Relaxed point defects in CaY2S4 (Pnma)

Each is one defect in a periodic cell, named by the atoms that it adds and removes. Nearby atoms may have rearranged, and its site needn't be the most stable one. Unless it was free, the lattice is the bulk crystal's, which may come from another functional.

S in place of one Ca atom (Ca11S49Y24, charge +2), loosely relaxed in r2SCAN:
84
Lattice="0 -11.782 0 -11.9978 0 0 0 0 -14.0913" pbc="T T T"
S -10.472 -4.887 -13.651
S -10.424 -1.035 -13.652
S -10.426 -8.762 -13.648
S -7.139 -4.909 -12.958
S -6.975 -0.847 -13.007
S -7.093 -9.026 -12.834
Y -4.837 -10.872 -12.69
Y -1.011 -8.823 -12.713
Y -1.066 -4.896 -12.744
Y -0.976 -1.003 -12.703
Y -5.213 -6.776 -12.366
Y -5.269 -2.948 -12.443
Ca -9.341 -6.754 -11.842
Ca -9.134 -2.832 -11.8
S -7.965 -10.355 -11.525
S -3.549 -8.807 -11.498
S -3.552 -4.895 -11.462
S -3.519 -1.031 -11.469
S -0.324 -6.851 -11.067
S -0.536 -10.793 -11.018
S -0.393 -2.974 -11.037
S -6.435 -10.754 -10.216
S -6.501 -6.929 -10.088
S -6.491 -2.904 -10.094
S -9.411 -8.942 -9.766
S -9.558 -4.918 -9.602
S -9.545 -1.033 -9.551
Ca -2.838 -10.8 -9.325
Ca -2.971 -6.887 -9.304
Ca -2.996 -2.948 -9.312
Y -11.19 -10.863 -8.737
Y -11.227 -6.828 -8.627
Y -11.218 -2.952 -8.625
Y -7.057 -4.904 -8.44
Y -7.062 -8.76 -8.272
Y -7.156 -1.073 -8.315
S -1.024 -8.824 -8.18
S -1.091 -4.947 -8.155
S -1.096 -1.007 -8.147
S -4.427 -8.859 -7.586
S -4.434 -4.911 -7.557
S -4.498 -0.952 -7.618
S -7.586 -10.797 -6.564
S -7.58 -6.843 -6.526
S -7.581 -2.987 -6.505
S -10.914 -10.805 -6.007
S -10.912 -6.887 -5.953
S -10.926 -2.958 -5.936
Y -4.943 -10.826 -5.687
Y -4.919 -6.846 -5.659
Y -4.95 -2.964 -5.65
Y -0.787 -8.857 -5.469
Y -0.801 -4.918 -5.456
Y -0.78 -0.978 -5.458
Ca -9.098 -8.853 -4.747
Ca -9.057 -4.915 -4.726
Ca -9.077 -0.995 -4.72
S -2.468 -10.803 -4.511
S -2.454 -6.894 -4.488
S -2.459 -2.941 -4.504
S -5.607 -8.831 -4.043
S -5.569 -0.99 -3.999
S -5.503 -4.928 -3.926
S -11.648 -8.888 -3.051
S -11.66 -4.907 -3.068
S -11.643 -0.934 -3.05
S -8.504 -10.835 -2.609
S -8.496 -6.883 -2.608
S -8.471 -2.977 -2.592
Ca -2.933 -8.847 -2.307
Ca -2.923 -4.882 -2.314
Ca -2.937 -0.99 -2.328
Y -6.836 -8.88 -1.772
Y -6.806 -4.943 -1.567
Y -6.807 -1.012 -1.644
Y -11.016 -6.884 -1.425
Y -10.99 -2.924 -1.418
Y -10.945 -10.804 -1.311
S -4.94 -10.78 -1.221
S -4.969 -2.948 -1.043
S -5.085 -7.028 -0.942
S -1.655 -6.864 -0.503
S -1.622 -2.941 -0.503
S -1.66 -10.806 -0.428

S in place of one Ca atom (Ca11S49Y24, charge -2), loosely relaxed in r2SCAN:
84
Lattice="0 -11.782 0 -11.9978 0 0 0 0 -14.0913" pbc="T T T"
S -10.471 -8.807 -13.767
S -10.426 -4.922 -13.732
S -10.463 -1.048 -13.72
S -7.098 -8.793 -13.021
S -7.131 -4.936 -12.974
S -7.095 -1.077 -12.996
Y -1.044 -8.875 -12.827
Y -1.033 -4.928 -12.81
Y -1.033 -1.001 -12.799
Y -5.265 -6.9 -12.528
Y -5.254 -2.979 -12.507
Y -5.4 -10.822 -12.447
Ca -9.19 -6.935 -11.99
Ca -9.136 -2.807 -11.832
S -3.553 -8.829 -11.635
S -3.513 -4.95 -11.567
S -3.55 -1.034 -11.642
S -0.227 -6.911 -11.232
S -0.337 -2.97 -11.15
S -0.594 -10.817 -11.097
S -9.203 -9.288 -10.255
S -6.262 -6.897 -10.009
S -6.289 -3.007 -10.024
S -5.959 -10.874 -9.876
S -9.563 -4.939 -9.628
S -9.489 -1.084 -9.482
Ca -3.063 -10.821 -9.442
Ca -3.152 -2.937 -9.388
Ca -3.335 -6.923 -9.333
Y -11.16 -10.782 -8.855
Y -11.481 -6.716 -8.729
Y -11.252 -2.91 -8.699
Y -6.985 -8.907 -8.423
Y -7.088 -4.955 -8.389
Y -7 -1.029 -8.406
S -1.164 -8.812 -8.266
S -9.631 -8.559 -8.332
S -1.232 -4.815 -8.183
S -1.093 -0.966 -8.237
S -4.456 -4.947 -7.497
S -4.358 -1.057 -7.457
S -4.395 -8.848 -7.449
S -7.506 -10.871 -6.498
S -7.543 -2.979 -6.497
S -7.49 -6.871 -6.442
S -10.945 -10.846 -6.076
S -10.95 -6.852 -6.035
S -10.92 -2.976 -6.019
Y -4.905 -10.848 -5.638
Y -0.774 -8.862 -5.56
Y -4.928 -6.9 -5.604
Y -4.932 -2.984 -5.629
Y -0.794 -4.915 -5.489
Y -0.781 -0.997 -5.543
Ca -9.012 -8.882 -4.826
Ca -8.999 -4.939 -4.775
Ca -9.033 -1.003 -4.795
S -2.4 -10.819 -4.498
S -2.404 -6.898 -4.481
S -2.42 -2.964 -4.475
S -5.489 -8.889 -3.94
S -5.502 -4.929 -3.928
S -5.485 -1.013 -3.935
S -11.509 -8.896 -3.188
S -11.527 -4.916 -3.157
S -11.526 -0.978 -3.165
S -8.397 -10.83 -2.636
S -8.422 -6.903 -2.626
S -8.415 -2.97 -2.623
Ca -2.986 -8.865 -2.337
Ca -3.012 -4.93 -2.318
Ca -2.986 -1.003 -2.323
Y -6.769 -8.867 -1.583
Y -6.791 -4.94 -1.582
Y -6.766 -1.01 -1.571
Y -10.964 -6.914 -1.505
Y -10.944 -2.941 -1.471
Y -10.88 -10.827 -1.416
S -4.91 -6.887 -1.111
S -4.909 -2.994 -1.095
S -4.911 -10.83 -1.042
S -1.538 -10.828 -0.616
S -1.585 -6.88 -0.609
S -1.575 -2.982 -0.594

S in place of one Ca atom (Ca11S49Y24, charge -4), relaxed in r2SCAN:
84
Lattice="0 -11.782 0 -11.9978 0 0 0 0 -14.0913" pbc="T T T"
S -10.516 -8.815 -13.753
S -10.458 -4.86 -13.763
S -10.494 -1.03 -13.774
S -7.12 -8.652 -13.134
S -7.096 -4.855 -12.982
S -7.189 -1.154 -12.979
Y -1.107 -8.835 -12.833
Y -1.018 -4.921 -12.806
Y -1.053 -0.971 -12.821
Y -5.272 -6.819 -12.538
Y -5.241 -2.929 -12.528
Y -5.817 -10.774 -12.13
Ca -9.27 -2.951 -11.872
S -3.59 -8.798 -11.683
S -3.54 -0.984 -11.68
S -3.512 -4.912 -11.57
Ca -9.107 -7.948 -11.402
S -0.313 -10.767 -11.181
S -0.338 -6.915 -11.173
S -0.333 -2.947 -11.19
S -8.197 -10.522 -10.436
S -6.355 -6.892 -10.056
S -6.196 -2.963 -10
S -5.322 -10.819 -9.558
Ca -2.641 -10.81 -9.593
S -9.621 -4.939 -9.584
Ca -3.291 -6.931 -9.352
S -9.527 -1.382 -9.41
Ca -3.297 -2.911 -9.346
Y -10.785 -10.819 -8.946
S -9.598 -8.435 -8.706
Y -11.487 -6.739 -8.66
Y -11.376 -3.016 -8.68
Y -7.026 -0.834 -8.617
Y -6.968 -8.956 -8.487
Y -7.156 -4.902 -8.401
S -1.112 -8.849 -8.253
S -1.008 -0.917 -8.27
S -1.351 -4.849 -8.164
S -4.543 -4.921 -7.477
S -4.357 -8.701 -7.356
S -4.303 -1.111 -7.363
S -7.507 -10.836 -6.523
S -7.556 -6.848 -6.456
S -7.584 -2.901 -6.537
S -10.92 -10.799 -6.121
S -11.04 -6.791 -5.975
S -10.99 -2.966 -6.005
Y -4.88 -10.822 -5.719
Y -0.815 -8.832 -5.565
Y -5.006 -6.845 -5.579
Y -5.028 -2.941 -5.605
Y -0.815 -0.957 -5.575
Y -0.879 -4.881 -5.467
Ca -9.092 -8.824 -4.912
Ca -9.06 -4.894 -4.798
Ca -9.024 -0.961 -4.839
S -2.41 -10.791 -4.483
S -2.455 -6.868 -4.45
S -2.467 -2.908 -4.45
S -5.458 -8.9 -3.944
S -5.543 -4.882 -3.888
S -5.54 -0.924 -3.927
S -11.539 -8.841 -3.18
S -11.532 -0.938 -3.21
S -11.582 -4.915 -3.146
S -8.433 -10.787 -2.653
S -8.435 -6.866 -2.655
S -8.451 -2.929 -2.642
Ca -3.017 -8.826 -2.32
Ca -3.04 -4.887 -2.318
Ca -3.087 -0.958 -2.301
Y -6.756 -8.852 -1.646
Y -6.839 -4.893 -1.556
Y -10.929 -6.869 -1.455
Y -10.991 -2.92 -1.507
Y -6.804 -0.952 -1.54
Y -10.919 -10.8 -1.442
S -4.914 -6.838 -1.129
S -4.934 -2.934 -1.123
S -5.009 -10.809 -0.882
S -1.579 -10.799 -0.637
S -1.58 -6.852 -0.616
S -1.613 -2.951 -0.597

S in place of one Ca atom (Ca11S49Y24, charge +1, atomic moments summing to 0.7 μB), loosely relaxed in r2SCAN:
84
Lattice="0 -11.782 0 -11.9978 0 0 0 0 -14.0913" pbc="T T T"
S -10.416 -8.774 -13.617
S -10.451 -4.902 -13.619
S -10.421 -1.044 -13.633
S -6.941 -0.981 -13.075
S -7.03 -8.956 -12.968
S -7.113 -4.927 -12.98
Y -4.94 -10.918 -12.671
Y -1.016 -8.832 -12.703
Y -1.051 -4.902 -12.729
Y -0.974 -0.997 -12.697
Y -5.234 -2.978 -12.503
Y -5.202 -6.798 -12.385
Ca -9.352 -6.797 -11.754
Ca -9.057 -2.802 -11.79
S -8.013 -10.217 -11.665
S -3.559 -8.844 -11.516
S -3.541 -4.915 -11.467
S -3.524 -1.031 -11.489
S -0.529 -10.791 -11.003
S -0.355 -6.856 -11.049
S -0.428 -2.967 -11.027
S -6.544 -10.684 -10.288
S -6.516 -6.919 -10.107
S -6.466 -2.906 -10.113
S -9.584 -4.884 -9.586
S -9.568 -8.755 -9.452
S -9.575 -1.004 -9.543
Ca -2.854 -10.793 -9.34
Ca -3 -6.887 -9.298
Ca -3.017 -2.941 -9.319
Y -11.198 -10.8 -8.705
Y -11.262 -6.832 -8.586
Y -11.245 -2.93 -8.629
Y -7.077 -4.897 -8.459
Y -7.169 -1.05 -8.369
Y -7.124 -8.737 -8.286
S -1.102 -8.815 -8.13
S -1.131 -4.902 -8.124
S -1.112 -0.979 -8.125
S -4.472 -8.857 -7.603
S -4.454 -4.909 -7.571
S -4.511 -0.951 -7.645
S -7.579 -10.804 -6.569
S -7.576 -6.817 -6.504
S -7.581 -2.962 -6.534
S -10.914 -10.805 -5.979
S -10.922 -6.877 -5.913
S -10.923 -2.96 -5.934
Y -4.942 -10.826 -5.716
Y -4.924 -6.856 -5.681
Y -4.951 -2.961 -5.674
Y -0.784 -8.856 -5.442
Y -0.796 -4.914 -5.438
Y -0.769 -0.975 -5.446
Ca -9.09 -8.857 -4.75
Ca -9.039 -4.92 -4.728
Ca -9.058 -1.005 -4.733
S -2.465 -10.808 -4.503
S -2.459 -6.893 -4.477
S -2.458 -2.942 -4.503
S -5.577 -8.844 -4.055
S -5.521 -4.931 -3.966
S -5.55 -0.992 -4.024
S -11.622 -8.893 -3.03
S -11.645 -4.914 -3.044
S -11.622 -0.951 -3.038
S -8.475 -10.864 -2.61
S -8.48 -6.91 -2.606
S -8.455 -3 -2.593
Ca -2.923 -8.856 -2.294
Ca -2.923 -4.891 -2.309
Ca -2.915 -1.002 -2.327
Y -6.803 -8.914 -1.782
Y -6.758 -1.061 -1.657
Y -6.779 -4.975 -1.585
Y -10.989 -6.889 -1.397
Y -10.967 -2.936 -1.393
Y -10.918 -10.817 -1.297
S -4.903 -10.818 -1.216
S -4.902 -3.015 -1.108
S -5.038 -7.039 -0.976
S -1.631 -6.872 -0.494
S -1.597 -2.945 -0.493
S -1.606 -10.809 -0.448

S in place of one Ca atom (Ca11S49Y24, charge -1, atomic moments summing to 0.7 μB), loosely relaxed in r2SCAN:
84
Lattice="0 -11.782 0 -11.9978 0 0 0 0 -14.0913" pbc="T T T"
S -10.463 -8.797 -13.763
S -10.418 -4.919 -13.733
S -10.479 -1.056 -13.734
S -7.058 -8.776 -13.035
S -7.119 -4.925 -12.965
S -7.082 -1.072 -12.996
Y -1.044 -8.871 -12.822
Y -1.02 -4.932 -12.793
Y -1.04 -1 -12.796
Y -5.365 -10.814 -12.498
Y -5.238 -6.883 -12.522
Y -5.252 -2.967 -12.492
Ca -9.155 -6.896 -12.012
Ca -9.177 -2.808 -11.853
S -3.547 -8.835 -11.589
S -3.562 -0.997 -11.585
S -3.494 -4.941 -11.546
S -0.174 -6.929 -11.225
S -0.315 -2.96 -11.16
S -0.574 -10.809 -11.089
S -9.157 -9.427 -10.463
S -6.218 -10.821 -9.951
S -6.283 -6.914 -10.012
S -6.266 -2.987 -9.997
S -9.556 -4.945 -9.626
S -9.513 -1.123 -9.465
Ca -3.012 -10.808 -9.438
Ca -3.207 -2.932 -9.358
Ca -3.279 -6.899 -9.337
Y -11.188 -10.866 -8.834
Y -11.46 -6.709 -8.706
Y -11.27 -2.947 -8.696
S -9.563 -8.682 -8.605
Y -7.082 -4.952 -8.4
Y -7.046 -1.035 -8.365
Y -6.847 -8.861 -8.314
S -1.128 -8.817 -8.265
S -1.249 -4.841 -8.195
S -1.115 -0.988 -8.224
S -4.459 -4.944 -7.481
S -4.406 -1.01 -7.49
S -4.325 -8.851 -7.42
S -7.513 -10.835 -6.487
S -7.505 -6.895 -6.46
S -7.558 -2.987 -6.497
S -10.936 -10.841 -6.079
S -10.931 -6.869 -6.058
S -10.934 -2.977 -6.017
Y -4.907 -10.856 -5.607
Y -0.774 -8.87 -5.559
Y -4.916 -6.878 -5.579
Y -4.938 -2.973 -5.633
Y -0.8 -4.916 -5.489
Y -0.776 -0.989 -5.525
Ca -9.007 -8.877 -4.781
Ca -9.009 -4.936 -4.763
Ca -9.032 -0.999 -4.769
S -2.406 -10.819 -4.489
S -2.401 -6.898 -4.477
S -2.429 -2.959 -4.489
S -5.492 -8.876 -3.943
S -5.522 -4.911 -3.937
S -5.506 -1.021 -3.936
S -11.515 -8.893 -3.185
S -11.546 -4.924 -3.164
S -11.534 -0.974 -3.156
S -8.41 -10.829 -2.625
S -8.428 -6.897 -2.619
S -8.432 -2.963 -2.616
Ca -2.984 -8.859 -2.329
Ca -3.01 -4.921 -2.316
Ca -2.984 -1.003 -2.322
Y -6.767 -8.858 -1.588
Y -6.797 -4.928 -1.576
Y -6.775 -1.014 -1.564
Y -10.971 -6.909 -1.502
Y -10.962 -2.949 -1.478
Y -10.888 -10.822 -1.407
S -4.908 -10.831 -1.067
S -4.91 -6.87 -1.109
S -4.914 -2.988 -1.084
S -1.546 -10.822 -0.6
S -1.587 -6.879 -0.581
S -1.586 -2.983 -0.571

S in place of one Ca atom (Ca11S49Y24, charge -3, atomic moments summing to 0.7 μB), relaxed in r2SCAN:
84
Lattice="0 -11.782 0 -11.9978 0 0 0 0 -14.0913" pbc="T T T"
S -10.499 -1.028 -13.753
S -10.491 -8.772 -13.721
S -10.45 -4.902 -13.702
S -7.138 -8.678 -13.043
S -7.164 -1.155 -13.023
S -7.141 -4.92 -12.949
Y -1.065 -8.829 -12.817
Y -1.062 -4.902 -12.797
Y -1.072 -0.977 -12.828
Y -5.244 -6.865 -12.529
Y -5.271 -2.959 -12.517
Y -5.654 -10.811 -12.228
Ca -9.119 -7.006 -11.773
Ca -9.294 -2.808 -11.832
S -3.566 -8.83 -11.663
S -3.561 -1.003 -11.672
S -3.535 -4.907 -11.561
S -0.372 -10.8 -11.166
S -0.329 -2.932 -11.183
S -0.433 -6.867 -11.137
S -7.723 -10.798 -10.39
S -6.303 -6.861 -10.046
S -6.232 -2.961 -10.002
Ca -2.674 -10.8 -9.592
S -9.591 -4.909 -9.637
S -5.377 -10.813 -9.529
S -9.605 -8.567 -9.351
Ca -3.214 -6.907 -9.36
Ca -3.321 -2.923 -9.315
S -9.599 -1.258 -9.346
Y -11.028 -10.804 -8.834
Y -11.38 -6.802 -8.679
Y -11.389 -3.01 -8.675
Y -7.008 -8.928 -8.521
Y -7.015 -0.896 -8.516
Y -7.119 -4.91 -8.399
S -1.083 -8.869 -8.23
S -1.296 -4.903 -8.176
S -1.087 -0.951 -8.233
S -4.517 -4.915 -7.464
S -4.346 -8.72 -7.381
S -4.35 -1.101 -7.356
S -7.54 -10.799 -6.52
S -7.59 -6.892 -6.522
S -7.594 -2.933 -6.515
S -10.931 -10.798 -6.078
S -10.987 -6.844 -6.006
S -10.991 -2.973 -6.003
Y -4.91 -10.8 -5.699
Y -5.015 -6.872 -5.601
Y -5.023 -2.953 -5.584
Y -0.814 -8.84 -5.533
Y -0.856 -4.909 -5.478
Y -0.817 -0.973 -5.532
Ca -9.034 -8.842 -4.822
Ca -9.034 -4.91 -4.789
Ca -9.029 -0.974 -4.816
S -2.431 -10.798 -4.471
S -2.464 -6.877 -4.456
S -2.464 -2.939 -4.453
S -5.517 -8.887 -3.933
S -5.587 -4.918 -3.906
S -5.536 -0.93 -3.928
S -11.534 -8.858 -3.169
S -11.53 -0.941 -3.174
S -11.565 -4.915 -3.149
S -8.438 -10.796 -2.623
S -8.449 -6.88 -2.627
S -8.453 -2.948 -2.626
Ca -3.041 -8.838 -2.309
Ca -3.058 -4.905 -2.319
Ca -3.07 -0.97 -2.304
Y -6.781 -8.856 -1.577
Y -6.846 -4.916 -1.55
Y -6.802 -0.971 -1.562
Y -10.965 -6.885 -1.463
Y -10.981 -2.927 -1.486
Y -10.913 -10.786 -1.404
S -4.928 -6.854 -1.119
S -4.945 -2.968 -1.112
S -4.987 -10.811 -0.91
S -1.574 -10.792 -0.622
S -1.601 -6.85 -0.6
S -1.61 -2.957 -0.607

S in place of one Y atom (Ca12S49Y23, charge +1), loosely relaxed in r2SCAN:
84
Lattice="0 -11.782 0 -11.9978 0 0 0 0 -14.0913" pbc="T T T"
S -10.438 -4.913 -13.551
S -10.419 -8.737 -13.516
S -10.417 -1.091 -13.51
S -7.091 -8.85 -12.997
S -7.091 -4.908 -13.015
S -7.088 -0.97 -12.999
Y -0.961 -8.762 -12.667
Y -1.089 -4.91 -12.702
Y -0.96 -1.058 -12.665
Y -5.256 -10.799 -12.478
Y -5.233 -6.884 -12.516
Y -5.23 -2.935 -12.515
Ca -9.167 -10.805 -11.947
Ca -9.015 -6.887 -11.768
Ca -9.008 -2.938 -11.768
S -3.518 -8.848 -11.585
S -3.518 -0.97 -11.587
S -3.571 -4.912 -11.538
S -0.403 -10.8 -11.074
S -0.465 -6.829 -10.968
S -0.474 -2.99 -10.964
S -6.331 -10.802 -10.06
S -6.397 -6.866 -10.108
S -6.397 -2.954 -10.109
S -9.55 -8.833 -9.6
S -9.551 -4.91 -9.567
S -9.548 -0.989 -9.6
Ca -3.074 -10.802 -9.388
Ca -3.033 -6.873 -9.361
Ca -3.033 -2.948 -9.363
Y -11.207 -10.803 -8.664
Y -11.209 -6.872 -8.584
Y -11.208 -2.949 -8.586
Y -7.035 -8.828 -8.459
Y -7.034 -0.994 -8.458
Y -7.035 -4.91 -8.434
S -1.093 -8.847 -8.159
S -1.094 -0.973 -8.159
S -1.049 -4.909 -8.04
S -4.406 -4.911 -7.556
S -4.407 -8.828 -7.542
S -4.406 -0.994 -7.54
S -7.552 -10.802 -6.583
S -7.556 -6.87 -6.557
S -7.556 -2.95 -6.555
S -10.91 -10.803 -5.946
S -10.903 -6.957 -5.828
S -10.907 -2.865 -5.829
Y -4.947 -10.802 -5.695
Y -4.93 -6.864 -5.68
Y -4.93 -2.958 -5.679
Y -0.806 -8.876 -5.521
Y -0.808 -0.945 -5.523
Y -0.722 -4.912 -5.359
Ca -8.768 -8.874 -4.783
Ca -8.777 -0.944 -4.783
Ca -8.945 -4.909 -4.714
S -2.453 -10.801 -4.474
S -2.414 -6.896 -4.447
S -2.412 -2.925 -4.447
S -5.596 -8.833 -4.013
S -5.564 -4.911 -3.998
S -5.593 -0.988 -4.012
S -11.541 -4.911 -2.976
S -11.589 -9.097 -2.94
S -11.59 -0.723 -2.938
S -8.411 -10.802 -2.625
S -8.465 -6.89 -2.574
S -8.463 -2.93 -2.576
Ca -3.132 -8.786 -2.372
Ca -3.129 -1.035 -2.372
Ca -2.98 -4.909 -2.266
S -11.475 -10.802 -1.745
Y -6.823 -8.876 -1.595
Y -6.772 -4.912 -1.607
Y -6.82 -0.945 -1.597
Y -10.895 -6.886 -1.267
Y -10.891 -2.937 -1.264
S -4.805 -10.801 -1.074
S -4.924 -6.882 -1.117
S -4.924 -2.941 -1.117
S -1.406 -10.802 -0.778
S -1.552 -6.891 -0.507
S -1.55 -2.926 -0.507

S in place of one Y atom (Ca12S49Y23, charge -1), loosely relaxed in r2SCAN:
84
Lattice="0 -11.782 0 -11.9978 0 0 0 0 -14.0913" pbc="T T T"
S -10.437 -8.837 -13.715
S -10.419 -4.928 -13.733
S -10.437 -0.979 -13.686
S -7.126 -8.814 -12.903
S -7.106 -4.905 -12.924
S -7.087 -1.031 -12.946
Y -1.019 -4.881 -12.755
Y -1.047 -8.848 -12.748
Y -1.047 -0.928 -12.729
Y -5.256 -6.882 -12.451
Y -5.219 -2.938 -12.483
Y -5.316 -10.807 -12.424
Ca -9.143 -2.984 -11.951
Ca -9.201 -6.878 -11.839
Ca -9.608 -10.766 -11.565
S -3.528 -8.821 -11.595
S -3.494 -4.928 -11.593
S -3.521 -0.972 -11.561
S -0.22 -6.845 -11.202
S -0.385 -10.771 -11.089
S -0.335 -2.902 -11.088
S -6.083 -10.78 -9.908
S -6.128 -6.857 -9.939
S -6.052 -3.004 -9.945
S -9.248 -1.193 -9.895
S -9.428 -8.673 -9.683
S -9.492 -4.873 -9.603
Ca -2.928 -10.649 -9.412
Ca -3.194 -3.046 -9.393
Ca -3.199 -6.86 -9.24
Y -11.249 -6.921 -8.717
Y -11.078 -2.801 -8.69
Y -6.97 -1.002 -8.467
Y -7.083 -8.834 -8.424
Y -7.032 -4.917 -8.394
S -1.238 -8.63 -8.19
S -1.056 -4.764 -8.238
S -0.952 -0.641 -8.07
S -11.039 -11.559 -7.882
S -4.455 -8.829 -7.405
S -4.385 -4.929 -7.405
S -4.207 -1.021 -7.446
S -7.601 -10.853 -6.543
S -7.584 -6.86 -6.5
S -7.559 -2.928 -6.534
S -10.951 -6.853 -6.014
S -10.962 -2.915 -5.967
S -11.043 -10.822 -5.902
Y -4.96 -10.811 -5.64
Y -0.907 -8.749 -5.572
Y -4.989 -6.888 -5.582
Y -0.817 -4.911 -5.552
Y -4.949 -2.95 -5.607
Y -0.908 -1.035 -5.358
Ca -9.052 -4.913 -4.759
Ca -8.974 -1.023 -4.753
Ca -8.857 -8.803 -4.731
S -2.472 -10.77 -4.426
S -2.467 -6.853 -4.423
S -2.466 -2.985 -4.392
S -5.648 -8.87 -3.934
S -5.577 -4.902 -3.92
S -5.572 -0.982 -3.936
S -11.455 -8.898 -3.251
S -11.555 -4.907 -3.151
S -11.555 -0.983 -3.106
S -8.431 -10.819 -2.581
S -8.444 -6.876 -2.572
S -8.449 -2.947 -2.577
Ca -3.074 -8.839 -2.272
Ca -3.019 -4.919 -2.266
Ca -3.054 -0.966 -2.235
Y -6.811 -4.918 -1.55
Y -6.827 -8.849 -1.498
Y -10.998 -6.905 -1.507
Y -6.799 -0.988 -1.539
Y -10.949 -10.797 -1.443
Y -10.981 -2.954 -1.442
S -4.95 -6.884 -1.058
S -4.929 -2.961 -1.077
S -4.947 -10.797 -1.033
S -1.57 -10.781 -0.591
S -1.576 -6.871 -0.573
S -1.581 -2.931 -0.539

S in place of one Y atom (Ca12S49Y23, charge -3), loosely relaxed in r2SCAN:
84
Lattice="0 -11.782 0 -11.9978 0 0 0 0 -14.0913" pbc="T T T"
S -10.463 -1.013 -13.66
S -10.454 -8.856 -13.638
S -10.444 -4.953 -13.642
S -7.119 -8.758 -12.987
S -7.096 -4.902 -12.999
S -7.134 -1.016 -13.021
Y -1.082 -4.929 -12.761
Y -1.064 -8.9 -12.725
Y -1.072 -0.964 -12.732
Y -5.225 -6.875 -12.474
Y -5.281 -2.909 -12.454
Y -5.391 -10.793 -12.374
Ca -9.076 -3.019 -11.868
Ca -8.989 -6.863 -11.743
S -3.572 -4.894 -11.573
S -3.585 -0.934 -11.555
Ca -9.475 -10.79 -11.484
S -3.579 -8.873 -11.526
S -0.358 -10.824 -11.083
S -0.487 -6.888 -11.1
S -0.452 -2.975 -11.141
S -6.703 -10.799 -10.079
S -6.327 -6.793 -10.049
S -6.34 -2.86 -9.999
S -9.539 -1.26 -9.884
S -9.51 -8.65 -9.684
S -9.584 -4.899 -9.618
Ca -2.609 -10.838 -9.37
Ca -3.024 -6.891 -9.313
Ca -3.287 -2.945 -9.321
Y -11.27 -6.937 -8.693
Y -11.337 -2.821 -8.707
Y -7.129 -8.772 -8.439
Y -7.108 -4.831 -8.426
Y -7.395 -0.878 -8.311
S -1.131 -4.931 -8.216
S -1.162 -8.767 -8.129
S -1.456 -1.27 -8.115
S -4.483 -8.77 -7.557
S -4.679 -0.915 -7.57
S -4.46 -4.877 -7.504
S -10.318 -0.013 -7.35
S -7.565 -6.794 -6.498
S -7.58 -2.939 -6.452
S -7.465 -10.62 -6.405
S -10.901 -6.848 -5.989
S -10.923 -3.097 -5.983
Y -4.876 -10.752 -5.719
Y -4.956 -6.845 -5.666
Y -4.924 -2.86 -5.681
S -10.743 -10.66 -5.636
Y -0.571 -0.942 -5.649
Y -0.783 -8.758 -5.538
Y -0.817 -4.908 -5.545
Ca -9.069 -4.893 -4.755
Ca -8.947 -0.939 -4.785
Ca -8.827 -8.75 -4.701
S -2.353 -10.793 -4.568
S -2.442 -6.879 -4.473
S -2.389 -2.895 -4.548
S -5.476 -4.857 -3.965
S -5.47 -0.914 -3.957
S -5.505 -8.81 -3.944
S -11.493 -8.865 -3.136
S -11.597 -4.945 -3.084
S -11.592 -1.024 -3.088
S -8.414 -2.926 -2.574
S -8.385 -10.794 -2.536
S -8.409 -6.842 -2.545
Ca -2.934 -4.88 -2.351
Ca -2.824 -0.978 -2.416
Ca -2.977 -8.847 -2.324
Y -6.721 -8.825 -1.55
Y -6.719 -4.878 -1.607
Y -6.69 -0.965 -1.582
Y -10.915 -10.829 -1.415
Y -10.95 -6.909 -1.413
Y -10.944 -2.972 -1.42
S -4.878 -6.843 -1.077
S -4.867 -2.938 -1.063
S -4.895 -10.769 -0.989
S -1.552 -10.81 -0.606
S -1.569 -6.913 -0.565
S -1.565 -2.957 -0.564
